Relaxed structures from a DFT study of these cases:
- interstitial Ge in NiSi2 (Fm-3m)
- Ge on Ni's site in NiSi2 (Fm-3m)
- Ge on Si's site in NiSi2 (Fm-3m)

They can include metastable forms and reference structures, such as a clean host or a free molecule. Learned potentials proposed many of the starting structures, and made any amorphous part.

A periodic cell (GeNi64Si128), relaxed in r2SCAN:
193
Lattice="0 10.7726 10.7726 10.7726 0 10.7726 10.7726 10.7726 0" pbc="T T T"
Ni 0.007 0.007 0.007
Si 4.121 4.121 1.142
Si 6.749 6.749 1.338
Si 9.432 9.432 1.349
Si 1.358 1.358 1.358
Ni 8.073 5.388 2.692
Ni 5.388 8.073 2.692
Ge 2.921 2.921 2.921
Si 9.419 6.732 4.043
Si 6.769 6.769 4.048
Si 6.732 9.419 4.043
Si 9.424 9.424 4.033
Si 12.099 9.389 4.048
Si 12.041 12.041 4.041
Si 9.389 12.099 4.048
Si 4.121 1.142 4.121
Si 1.142 4.121 4.121
Si 6.76 4.055 4.055
Si 4.055 6.76 4.055
Si 4.258 4.258 4.258
Ni 8.073 2.692 5.388
Ni 10.766 5.387 5.387
Ni 2.692 8.073 5.388
Ni 8.103 8.103 5.397
Ni 10.744 10.744 5.407
Ni 5.387 10.766 5.387
Ni 13.454 13.454 5.413
Ni 5.505 5.505 5.505
Si 6.749 1.338 6.749
Si 9.419 4.043 6.732
Si 1.338 6.749 6.749
Si 9.437 6.739 6.739
Si 12.113 6.733 6.733
Si 4.043 9.419 6.732
Si 6.739 9.437 6.739
Si 12.118 9.42 6.734
Si 14.812 9.407 6.747
Si 6.733 12.113 6.733
Si 9.42 12.118 6.734
Si 12.112 12.112 6.732
Si 14.82 12.105 6.737
Si 9.407 14.812 6.747
Si 12.105 14.82 6.737
Si 6.769 4.048 6.769
Si 4.055 4.055 6.76
Si 4.048 6.769 6.769
Si 6.797 6.797 6.797
Si 9.428 9.428 6.75
Ni 5.388 2.692 8.073
Ni 2.692 5.388 8.073
Ni 8.103 5.397 8.103
Ni 5.397 8.103 8.103
Ni 10.775 8.084 8.084
Ni 8.084 10.775 8.084
Ni 13.465 10.765 8.077
Ni 10.765 13.465 8.077
Si 9.432 1.349 9.432
Si 6.732 4.043 9.419
Si 9.424 4.033 9.424
Si 12.099 4.048 9.389
Si 4.043 6.732 9.419
Si 6.739 6.739 9.437
Si 12.118 6.734 9.42
Si 14.812 6.747 9.407
Si 9.428 6.75 9.428
Si 1.349 9.432 9.432
Si 4.033 9.424 9.424
Si 6.75 9.428 9.428
Si 9.428 9.428 9.428
Si 12.121 9.427 9.427
Si 14.811 9.423 9.423
Si 17.51 9.428 9.428
Si 4.048 12.099 9.389
Si 6.734 12.118 9.42
Si 9.427 12.121 9.427
Si 12.116 12.116 9.419
Si 14.811 12.116 9.421
Si 17.5 12.114 9.419
Si 6.747 14.812 9.407
Si 9.423 14.811 9.423
Si 12.116 14.811 9.421
Si 14.811 14.811 9.428
Si 9.428 17.51 9.428
Si 12.114 17.5 9.419
Ni 10.744 5.407 10.744
Ni 5.407 10.744 10.744
Ni 5.387 5.387 10.766
Ni 8.084 8.084 10.775
Ni 13.465 8.077 10.765
Ni 10.772 10.772 10.772
Ni 16.156 10.768 10.768
Ni 8.077 13.465 10.765
Ni 13.463 13.463 10.766
Ni 18.833 13.462 10.754
Ni 10.768 16.156 10.768
Ni 13.462 18.833 10.754
Si 12.041 4.041 12.041
Si 4.041 12.041 12.041
Si 9.389 4.048 12.099
Si 6.733 6.733 12.113
Si 9.42 6.734 12.118
Si 12.112 6.732 12.112
Si 14.82 6.737 12.105
Si 4.048 9.389 12.099
Si 6.734 9.42 12.118
Si 9.427 9.427 12.121
Si 12.116 9.419 12.116
Si 14.811 9.421 12.116
Si 17.5 9.419 12.114
Si 6.732 12.112 12.112
Si 9.419 12.116 12.116
Si 12.118 12.118 12.118
Si 14.807 12.115 12.115
Si 17.502 12.114 12.114
Si 20.169 12.11 12.11
Si 6.737 14.82 12.105
Si 9.421 14.811 12.116
Si 12.115 14.807 12.115
Si 14.809 14.809 12.114
Si 17.499 14.81 12.114
Si 9.419 17.5 12.114
Si 12.114 17.502 12.114
Si 14.81 17.499 12.114
Si 12.11 20.169 12.11
Ni 13.454 5.413 13.454
Ni 10.765 8.077 13.465
Ni 8.077 10.765 13.465
Ni 13.463 10.766 13.463
Ni 18.833 10.754 13.462
Ni 5.413 13.454 13.454
Ni 10.766 13.463 13.463
Ni 16.155 13.462 13.462
Ni 21.437 13.466 13.466
Ni 13.462 16.155 13.462
Ni 18.837 16.166 13.462
Ni 10.754 18.833 13.462
Ni 16.166 18.837 13.462
Ni 13.466 21.437 13.466
Si 9.407 6.747 14.812
Si 12.105 6.737 14.82
Si 6.747 9.407 14.812
Si 9.423 9.423 14.811
Si 12.116 9.421 14.811
Si 14.811 9.428 14.811
Si 6.737 12.105 14.82
Si 9.421 12.116 14.811
Si 12.115 12.115 14.807
Si 14.809 12.114 14.809
Si 17.499 12.114 14.81
Si 9.428 14.811 14.811
Si 12.114 14.809 14.809
Si 14.809 14.809 14.809
Si 17.493 14.81 14.81
Si 20.14 14.83 14.83
Si 12.114 17.499 14.81
Si 14.81 17.493 14.81
Si 17.507 17.507 14.815
Si 14.83 20.14 14.83
Ni 10.768 10.768 16.156
Ni 13.462 13.462 16.155
Ni 18.837 13.462 16.166
Ni 16.161 16.161 16.161
Ni 21.476 16.22 16.22
Ni 13.462 18.837 16.166
Ni 18.853 18.853 16.165
Ni 16.22 21.476 16.22
Si 9.428 9.428 17.51
Si 12.114 9.419 17.5
Si 9.419 12.114 17.5
Si 12.114 12.114 17.502
Si 14.81 12.114 17.499
Si 12.114 14.81 17.499
Si 14.81 14.81 17.493
Si 17.507 14.815 17.507
Si 14.815 17.507 17.507
Si 17.506 17.506 17.506
Si 20.177 17.537 17.537
Si 17.537 20.177 17.537
Ni 13.462 10.754 18.833
Ni 10.754 13.462 18.833
Ni 16.166 13.462 18.837
Ni 13.462 16.166 18.837
Ni 18.853 16.165 18.853
Ni 16.165 18.853 18.853
Ni 21.542 18.868 18.868
Ni 18.868 21.542 18.868
Si 14.83 14.83 20.14
Si 12.11 12.11 20.169
Si 17.537 17.537 20.177
Si 20.212 20.212 20.212
Ni 13.466 13.466 21.437
Ni 16.22 16.22 21.476
Ni 18.868 18.868 21.542

A periodic cell (GeNi63Si128), relaxed in r2SCAN:
192
Lattice="0 10.7726 10.7726 10.7726 0 10.7726 10.7726 10.7726 0" pbc="T T T"
Ge 0 0 0
Ni 2.731 2.731 0
Ni 5.386 5.386 0
Ni 8.042 8.042 0
Si 1.443 1.443 1.443
Si 4.053 4.053 1.354
Si 6.719 6.719 1.354
Si 9.329 9.329 1.443
Ni 2.731 0 2.731
Ni 0 2.731 2.731
Ni 5.391 2.698 2.698
Ni 2.698 5.391 2.698
Ni 8.075 5.381 2.698
Ni 10.773 8.042 2.731
Ni 5.381 8.075 2.698
Ni 8.042 10.773 2.731
Si 4.041 4.041 4.041
Si 6.731 4.041 4.041
Si 4.041 6.731 4.041
Si 6.732 6.732 4.041
Si 4.053 1.354 4.053
Si 1.354 4.053 4.053
Si 9.419 6.719 4.053
Si 6.719 9.419 4.053
Si 9.423 9.423 4.061
Si 12.122 9.423 4.061
Si 9.423 12.122 4.061
Si 12.122 12.122 4.061
Ni 5.386 0 5.386
Ni 2.698 2.698 5.391
Ni 8.075 2.698 5.381
Ni 0 5.386 5.386
Ni 5.386 5.386 5.386
Ni 10.773 5.386 5.386
Ni 2.698 8.075 5.381
Ni 8.075 8.075 5.391
Ni 5.386 10.773 5.386
Ni 10.773 10.773 5.397
Si 6.719 1.354 6.719
Si 4.041 4.041 6.731
Si 6.732 4.041 6.732
Si 9.419 4.053 6.719
Si 1.354 6.719 6.719
Si 4.041 6.732 6.732
Si 6.731 6.731 6.731
Si 9.425 6.731 6.731
Si 12.12 6.731 6.731
Si 4.053 9.419 6.719
Si 6.731 9.425 6.731
Si 9.423 9.423 6.735
Si 12.122 9.423 6.735
Si 14.815 9.425 6.731
Si 6.731 12.12 6.731
Si 9.423 12.122 6.735
Si 12.122 12.122 6.735
Si 14.815 12.12 6.731
Si 9.425 14.815 6.731
Si 12.12 14.815 6.731
Ni 8.042 0 8.042
Ni 10.773 2.731 8.042
Ni 0 8.042 8.042
Ni 2.731 10.773 8.042
Ni 5.381 2.698 8.075
Ni 2.698 5.381 8.075
Ni 8.075 5.391 8.075
Ni 5.391 8.075 8.075
Ni 10.773 8.076 8.076
Ni 8.076 10.773 8.076
Ni 13.469 10.773 8.076
Ni 10.773 13.469 8.076
Si 9.329 1.443 9.329
Si 1.443 9.329 9.329
Si 6.719 4.053 9.419
Si 9.423 4.061 9.423
Si 12.122 4.061 9.423
Si 4.053 6.719 9.419
Si 6.731 6.731 9.425
Si 9.423 6.735 9.423
Si 12.122 6.735 9.423
Si 14.815 6.731 9.425
Si 4.061 9.423 9.423
Si 6.735 9.423 9.423
Si 9.425 9.425 9.425
Si 12.12 9.425 9.425
Si 14.81 9.423 9.423
Si 17.484 9.423 9.423
Si 4.061 12.122 9.423
Si 6.735 12.122 9.423
Si 9.425 12.12 9.425
Si 12.12 12.12 9.425
Si 14.81 12.122 9.423
Si 17.484 12.122 9.423
Si 6.731 14.815 9.425
Si 9.423 14.81 9.423
Si 12.122 14.81 9.423
Si 14.815 14.815 9.425
Si 9.423 17.484 9.423
Si 12.122 17.484 9.423
Ni 8.042 2.731 10.773
Ni 5.386 5.386 10.773
Ni 10.773 5.397 10.773
Ni 2.731 8.042 10.773
Ni 8.076 8.076 10.773
Ni 13.469 8.076 10.773
Ni 5.397 10.773 10.773
Ni 10.773 10.773 10.773
Ni 16.148 10.773 10.773
Ni 8.076 13.469 10.773
Ni 13.469 13.469 10.773
Ni 10.773 16.148 10.773
Si 9.423 4.061 12.122
Si 12.122 4.061 12.122
Si 6.731 6.731 12.12
Si 9.423 6.735 12.122
Si 12.122 6.735 12.122
Si 14.815 6.731 12.12
Si 4.061 9.423 12.122
Si 6.735 9.423 12.122
Si 9.425 9.425 12.12
Si 12.12 9.425 12.12
Si 14.81 9.423 12.122
Si 17.484 9.423 12.122
Si 4.061 12.122 12.122
Si 6.735 12.122 12.122
Si 9.425 12.12 12.12
Si 12.12 12.12 12.12
Si 14.81 12.122 12.122
Si 17.484 12.122 12.122
Si 6.731 14.815 12.12
Si 9.423 14.81 12.122
Si 12.122 14.81 12.122
Si 14.815 14.815 12.12
Si 17.492 14.826 12.126
Si 9.423 17.484 12.122
Si 12.122 17.484 12.122
Si 14.826 17.492 12.126
Si 20.102 12.216 12.216
Si 12.216 20.102 12.216
Ni 10.773 8.076 13.469
Ni 8.076 10.773 13.469
Ni 13.469 10.773 13.469
Ni 10.773 13.469 13.469
Ni 16.154 13.47 13.47
Ni 13.47 16.154 13.47
Ni 18.847 16.164 13.47
Ni 16.164 18.847 13.47
Si 9.425 6.731 14.815
Si 12.12 6.731 14.815
Si 6.731 9.425 14.815
Si 9.423 9.423 14.81
Si 12.122 9.423 14.81
Si 14.815 9.425 14.815
Si 6.731 12.12 14.815
Si 9.423 12.122 14.81
Si 12.122 12.122 14.81
Si 14.815 12.12 14.815
Si 17.492 12.126 14.826
Si 9.425 14.815 14.815
Si 12.12 14.815 14.815
Si 14.814 14.814 14.814
Si 17.504 14.814 14.814
Si 20.192 14.826 14.826
Si 12.126 17.492 14.826
Si 14.814 17.504 14.814
Si 17.504 17.504 14.814
Si 14.826 20.192 14.826
Ni 10.773 10.773 16.148
Ni 13.47 13.47 16.154
Ni 18.847 13.47 16.164
Ni 16.159 16.159 16.159
Ni 13.47 18.847 16.164
Ni 18.847 18.847 16.154
Si 9.423 9.423 17.484
Si 12.122 9.423 17.484
Si 9.423 12.122 17.484
Si 12.122 12.122 17.484
Si 14.826 12.126 17.492
Si 12.126 14.826 17.492
Si 14.814 14.814 17.504
Si 17.504 14.814 17.504
Si 14.814 17.504 17.504
Si 17.504 17.504 17.504
Si 20.192 17.492 17.492
Si 17.492 20.192 17.492
Ni 16.164 13.47 18.847
Ni 13.47 16.164 18.847
Ni 18.847 16.154 18.847
Ni 16.154 18.847 18.847
Si 12.216 12.216 20.102
Si 20.102 20.102 20.102
Si 14.826 14.826 20.192
Si 17.492 17.492 20.192

A periodic cell (GeNi64Si127), relaxed in r2SCAN:
192
Lattice="0 10.7726 10.7726 10.7726 0 10.7726 10.7726 10.7726 0" pbc="T T T"
Ni 5.39 5.39 -0.001
Ni 8.075 8.075 -0.001
Ge 1.347 1.347 1.347
Si 4.044 4.044 1.347
Si 6.733 6.733 1.347
Si 9.422 9.422 1.347
Ni 5.392 2.698 2.698
Ni 2.698 5.392 2.698
Ni 8.079 5.387 2.694
Ni 5.387 8.079 2.694
Ni 10.768 8.073 2.698
Ni 8.073 10.768 2.698
Si 4.044 1.347 4.044
Si 1.347 4.044 4.044
Si 4.04 4.04 4.04
Si 6.735 4.042 4.042
Si 4.042 6.735 4.042
Si 6.733 6.733 4.04
Si 9.424 6.731 4.042
Si 6.731 9.424 4.042
Si 9.426 9.426 4.04
Si 12.118 9.422 4.044
Si 9.422 12.118 4.044
Si 12.119 12.119 4.066
Ni 5.39 -0.001 5.39
Ni 2.698 2.698 5.392
Ni 8.079 2.694 5.387
Ni -0.001 5.39 5.39
Ni 5.387 5.387 5.387
Ni 10.772 5.387 5.387
Ni 2.694 8.079 5.387
Ni 8.079 8.079 5.387
Ni 13.467 8.075 5.39
Ni 5.387 10.772 5.387
Ni 10.768 10.768 5.392
Ni 8.075 13.467 5.39
Si 6.733 1.347 6.733
Si 4.042 4.042 6.735
Si 6.733 4.04 6.733
Si 9.424 4.042 6.731
Si 1.347 6.733 6.733
Si 4.04 6.733 6.733
Si 6.733 6.733 6.733
Si 9.426 6.733 6.733
Si 12.118 6.733 6.733
Si 4.042 9.424 6.731
Si 6.733 9.426 6.733
Si 9.424 9.424 6.735
Si 12.119 9.424 6.734
Si 14.813 9.426 6.733
Si 6.733 12.118 6.733
Si 9.424 12.119 6.734
Si 12.119 12.119 6.735
Si 14.815 12.119 6.734
Si 9.426 14.813 6.733
Si 12.119 14.815 6.734
Ni 8.075 -0.001 8.075
Ni 5.387 2.694 8.079
Ni 10.768 2.698 8.073
Ni 2.694 5.387 8.079
Ni 8.079 5.387 8.079
Ni 13.467 5.39 8.075
Ni -0.001 8.075 8.075
Ni 5.387 8.079 8.079
Ni 10.772 8.079 8.079
Ni 16.159 8.079 8.079
Ni 2.698 10.768 8.073
Ni 8.079 10.772 8.079
Ni 13.466 10.772 8.078
Ni 5.39 13.467 8.075
Ni 10.772 13.466 8.078
Ni 8.079 16.159 8.079
Si 9.422 1.347 9.422
Si 6.731 4.042 9.424
Si 9.426 4.04 9.426
Si 12.118 4.044 9.422
Si 4.042 6.731 9.424
Si 6.733 6.733 9.426
Si 9.424 6.735 9.424
Si 12.119 6.734 9.424
Si 14.813 6.733 9.426
Si 1.347 9.422 9.422
Si 4.04 9.426 9.426
Si 6.735 9.424 9.424
Si 9.426 9.426 9.426
Si 12.119 9.425 9.425
Si 14.813 9.426 9.426
Si 17.506 9.426 9.426
Si 4.044 12.118 9.422
Si 6.734 12.119 9.424
Si 9.425 12.119 9.425
Si 12.119 12.119 9.426
Si 14.813 12.119 9.425
Si 17.505 12.119 9.424
Si 6.733 14.813 9.426
Si 9.426 14.813 9.426
Si 12.119 14.813 9.425
Si 14.813 14.813 9.426
Si 9.426 17.506 9.426
Si 12.119 17.505 9.424
Ni 8.073 2.698 10.768
Ni 5.387 5.387 10.772
Ni 10.768 5.392 10.768
Ni 2.698 8.073 10.768
Ni 8.079 8.079 10.772
Ni 13.466 8.078 10.772
Ni 5.392 10.768 10.768
Ni 10.773 10.773 10.773
Ni 16.16 10.772 10.772
Ni 8.078 13.466 10.772
Ni 13.466 13.466 10.773
Ni 10.772 16.16 10.772
Si 9.422 4.044 12.118
Si 12.119 4.066 12.119
Si 6.733 6.733 12.118
Si 9.424 6.734 12.119
Si 12.119 6.735 12.119
Si 14.815 6.734 12.119
Si 4.044 9.422 12.118
Si 6.734 9.424 12.119
Si 9.425 9.425 12.119
Si 12.119 9.426 12.119
Si 14.813 9.425 12.119
Si 17.505 9.424 12.119
Si 4.066 12.119 12.119
Si 6.735 12.119 12.119
Si 9.426 12.119 12.119
Si 12.119 12.119 12.119
Si 14.813 12.119 12.119
Si 17.504 12.119 12.119
Si 20.173 12.119 12.119
Si 6.734 14.815 12.119
Si 9.425 14.813 12.119
Si 12.119 14.813 12.119
Si 14.813 14.813 12.119
Si 17.505 14.815 12.119
Si 9.424 17.505 12.119
Si 12.119 17.504 12.119
Si 14.815 17.505 12.119
Si 12.119 20.173 12.119
Ni 8.075 5.39 13.467
Ni 5.39 8.075 13.467
Ni 10.772 8.078 13.466
Ni 8.078 10.772 13.466
Ni 13.466 10.773 13.466
Ni 10.773 13.466 13.466
Ni 16.16 13.466 13.466
Ni 21.514 13.497 13.497
Ni 13.466 16.16 13.466
Ni 13.497 21.514 13.497
Si 9.426 6.733 14.813
Si 12.119 6.734 14.815
Si 6.733 9.426 14.813
Si 9.426 9.426 14.813
Si 12.119 9.425 14.813
Si 14.813 9.426 14.813
Si 6.734 12.119 14.815
Si 9.425 12.119 14.813
Si 12.119 12.119 14.813
Si 14.813 12.119 14.813
Si 17.505 12.119 14.815
Si 9.426 14.813 14.813
Si 12.119 14.813 14.813
Si 14.813 14.813 14.813
Si 17.506 14.813 14.813
Si 20.188 14.824 14.824
Si 12.119 17.505 14.815
Si 14.813 17.506 14.813
Si 17.506 17.506 14.813
Si 14.824 20.188 14.824
Ni 8.079 8.079 16.159
Ni 10.772 10.772 16.16
Ni 13.466 13.466 16.16
Ni 16.159 16.159 16.159
Si 9.426 9.426 17.506
Si 12.119 9.424 17.505
Si 9.424 12.119 17.505
Si 12.119 12.119 17.504
Si 14.815 12.119 17.505
Si 12.119 14.815 17.505
Si 14.813 14.813 17.506
Si 17.506 14.813 17.506
Si 14.813 17.506 17.506
Si 17.506 17.506 17.506
Si 20.198 17.506 17.506
Si 17.506 20.198 17.506
Si 12.119 12.119 20.173
Si 14.824 14.824 20.188
Si 17.506 17.506 20.198
Si 20.188 20.188 20.188
Ni 13.497 13.497 21.514
Ni 21.514 21.514 21.514
